Relaxed point defects in Cu2HgGeSeS3 (Cm)

Each is one defect in a periodic cell, named by the atoms that it adds and removes. Nearby atoms may have rearranged, and its site needn't be the most stable one. Unless it was free, the lattice is the bulk crystal's, which may come from another functional.

Au in place of one Hg atom (AuCu12Ge6Hg5S18Se6, charge +1), loosely relaxed in r2SCAN:
48
Lattice="3.8917 -7.877 -5.3233 4.0042 -7.877 5.317 -7.8959 -7.877 0.0063" pbc="T T T"
S 1.898 -9.655 -4.176
S -2.083 -13.621 -4.091
Au -1.923 -15.709 -2.822
Ge 1.91 -7.875 -2.769
Ge -2.063 -11.808 -2.737
Hg 1.995 -11.814 -2.739
S 0.095 -15.792 -1.371
Se 3.824 -7.868 -1.368
Se -0.187 -19.676 -1.256
Se 3.745 -15.745 -1.255
S -3.807 -11.831 -1.278
Se -0.195 -11.81 -1.254
S 4.115 -11.813 -1.321
Se -4.148 -7.858 -1.259
S 0.167 -7.884 -1.301
Se -0.2 -3.92 -1.243
Cu -0.008 -13.938 -0.068
Cu 0.038 -21.736 0.003
Cu 3.946 -17.827 -0.008
Cu -0.022 -17.606 0.006
Cu -3.972 -13.756 -0.028
Cu 3.945 -13.669 0.006
Cu -3.978 -9.95 0.008
Cu 3.922 -9.899 -0.049
Cu -0.032 -9.745 0.01
Cu -0.028 -6.02 0.001
Cu -4.01 -5.799 0.045
Cu 0.047 -1.865 0.059
S 1.954 -17.924 1.142
S -1.983 -13.992 1.134
S 5.918 -13.974 1.126
S 1.937 -13.603 1.133
S 1.952 -10.044 1.128
S 1.947 -5.739 1.136
S -2.016 -17.533 1.157
S -5.917 -9.998 1.233
S -2.013 -9.672 1.166
S -2.013 -6.108 1.161
Ge 1.97 -3.954 2.543
Hg -1.904 -19.712 2.59
Ge -2 -15.755 2.56
Hg 2.051 -15.766 2.582
Hg -1.893 -11.859 2.577
Ge 1.965 -11.835 2.552
Ge -2.011 -7.894 2.576
Hg 2.051 -7.906 2.604
S -3.728 -15.758 4.027
S 0.215 -11.822 4.021

Au in place of one Hg atom (AuCu12Ge6Hg5S18Se6, charge -1), relaxed in r2SCAN:
48
Lattice="3.8917 -7.877 -5.3233 4.0042 -7.877 5.317 -7.8959 -7.877 0.0063" pbc="T T T"
S -2.074 -13.62 -4.157
S 1.898 -9.642 -4.167
Au -1.708 -15.722 -2.895
Ge -2.044 -11.844 -2.78
Hg 1.999 -11.818 -2.736
Ge 1.953 -7.874 -2.732
Se 3.861 -7.869 -1.373
Se -0.205 -19.688 -1.266
S 0.147 -15.769 -1.309
Se 3.757 -15.741 -1.268
S -3.774 -11.822 -1.303
Se -0.2 -11.812 -1.257
S 4.119 -11.815 -1.314
Se -4.144 -7.869 -1.273
S 0.171 -7.876 -1.313
Se -0.198 -3.915 -1.25
Cu 3.963 -9.895 -0.06
Cu -0.014 -21.777 0.001
Cu 3.957 -17.835 -0.005
Cu -0.006 -17.621 0.009
Cu -0.014 -13.917 -0.002
Cu -3.963 -13.738 -0.043
Cu 3.949 -13.675 0.009
Cu -3.968 -9.958 0.018
Cu 0.009 -9.734 0.007
Cu -0.004 -6.017 -0.001
Cu -3.978 -5.813 0.023
Cu 0.015 -1.844 0.018
S 1.963 -17.927 1.139
S -2.005 -13.98 1.141
S 1.944 -13.589 1.143
S 1.982 -10.036 1.124
S -1.998 -9.65 1.149
S -1.999 -6.108 1.149
S 1.954 -5.706 1.134
S -1.999 -17.533 1.155
S 5.901 -13.979 1.155
S -5.939 -9.996 1.179
Ge -1.994 -15.752 2.55
Ge 1.967 -11.809 2.546
Ge 1.955 -3.907 2.53
Hg -1.888 -19.703 2.597
Hg 2.064 -15.77 2.578
Hg -1.9 -11.828 2.59
Ge -2.016 -7.882 2.581
Hg 2.045 -7.872 2.559
S -3.733 -15.752 4.002
S 0.227 -11.823 4.006

Au in place of one Hg atom (AuCu12Ge6Hg5S18Se6, atomic moments summing to 0.9 μB), relaxed in r2SCAN:
48
Lattice="3.8917 -7.877 -5.3233 4.0042 -7.877 5.317 -7.8959 -7.877 0.0063" pbc="T T T"
S 1.907 -9.647 -4.175
S -2.065 -13.617 -4.122
Au -1.851 -15.696 -2.828
Ge -2.049 -11.819 -2.76
Ge 1.932 -7.872 -2.764
Hg 2.001 -11.813 -2.739
S 0.123 -15.782 -1.354
Se 3.845 -7.864 -1.376
Se -0.191 -19.68 -1.262
Se 3.753 -15.741 -1.265
S -3.786 -11.827 -1.295
Se -0.196 -11.815 -1.254
S 4.126 -11.811 -1.321
Se -4.141 -7.866 -1.271
S 0.182 -7.878 -1.309
Se -0.193 -3.917 -1.25
Cu 3.952 -9.891 -0.056
Cu 0.032 -21.754 -0.001
Cu 3.958 -17.829 -0.008
Cu 0.001 -17.608 0.004
Cu -0.008 -13.938 -0.036
Cu -3.971 -13.746 -0.042
Cu 3.955 -13.669 0.007
Cu -3.967 -9.955 0.007
Cu 0.001 -9.738 0.007
Cu -0.016 -6.018 -0.001
Cu -3.991 -5.803 0.022
Cu 0.039 -1.852 0.032
S 1.967 -17.922 1.14
S -1.993 -13.985 1.133
S 5.923 -13.972 1.134
S 1.946 -13.599 1.133
S 1.979 -10.038 1.125
S -1.997 -9.66 1.149
S 1.952 -5.717 1.134
S -1.995 -17.533 1.151
S -5.921 -9.99 1.204
S -2.004 -6.107 1.152
Ge -1.989 -15.753 2.548
Ge 1.975 -11.825 2.544
Ge 1.97 -3.922 2.531
Hg -1.894 -19.71 2.592
Hg 2.067 -15.763 2.58
Hg -1.892 -11.841 2.576
Ge -2.008 -7.888 2.57
Hg 2.053 -7.884 2.582
S -3.72 -15.753 4.009
S 0.227 -11.818 4.007

One Cu vacancy (Cu15Ge8Hg8S24Se8), relaxed in r2SCAN:
63
Lattice="-7.8959 -7.877 0.0063 7.8959 -7.877 -0.0063 -7.7834 0 10.6466" pbc="T T T"
Cu -3.94 -9.95 0.018
Cu -3.935 -5.77 0.03
Cu 3.948 -5.79 0.027
S -1.982 -14.036 1.117
S -5.929 -5.624 1.122
S -5.931 -10.018 1.173
S 1.971 -10.022 1.153
S -1.97 -9.671 1.167
S -1.971 -6.117 1.16
S 1.956 -5.697 1.16
S -1.978 -1.779 1.152
Hg -1.9 -11.93 2.508
Ge 5.86 -7.859 2.543
Hg -5.944 -7.745 2.485
Ge 1.982 -11.811 2.557
Ge -2.023 -7.897 2.572
Hg 1.998 -7.872 2.579
Hg -1.932 -3.938 2.569
Ge 1.955 -3.918 2.57
S 0.217 -11.802 3.987
S -3.791 -7.878 3.98
S 4.132 -7.88 4.009
S 0.206 -3.941 4.007
Se -4.076 -11.806 4.06
Se -8.071 -7.886 4.063
Se -0.175 -7.867 4.083
Se -4.086 -3.931 4.094
Cu -3.89 -13.886 5.322
Cu -7.825 -9.961 5.331
Cu 0.059 -9.956 5.323
Cu -3.889 -9.724 5.319
Cu -3.888 -6.035 5.323
Cu -7.835 -5.794 5.302
Cu -3.871 -1.853 5.337
Cu 0.061 -5.788 5.352
S -5.863 -13.99 6.493
S -9.808 -10.027 6.495
S -1.927 -10.01 6.484
S -5.866 -9.681 6.494
S -5.88 -6.113 6.474
S -9.816 -5.7 6.474
S -1.937 -5.691 6.49
S -5.862 -1.787 6.472
Ge -1.963 -11.795 7.872
Hg -9.771 -7.859 7.917
Ge -5.889 -7.893 7.879
Ge 1.986 -7.901 7.89
Hg -5.84 -3.943 7.91
Ge -1.931 -3.916 7.915
Hg -5.939 -11.837 7.991
Hg -1.784 -7.837 7.974
S -3.707 -11.81 9.307
S -7.626 -7.901 9.332
S 0.313 -7.835 9.343
S -3.709 -3.932 9.329
Se -11.939 -7.867 9.404
Se -4.039 -7.863 9.376
Se -8.017 -3.941 9.4
Se -8.064 -11.938 9.476
Cu -3.83 -9.947 10.631
Cu -7.784 -9.811 10.594
Cu -7.776 -6.035 10.642
Cu -7.765 -1.83 10.62
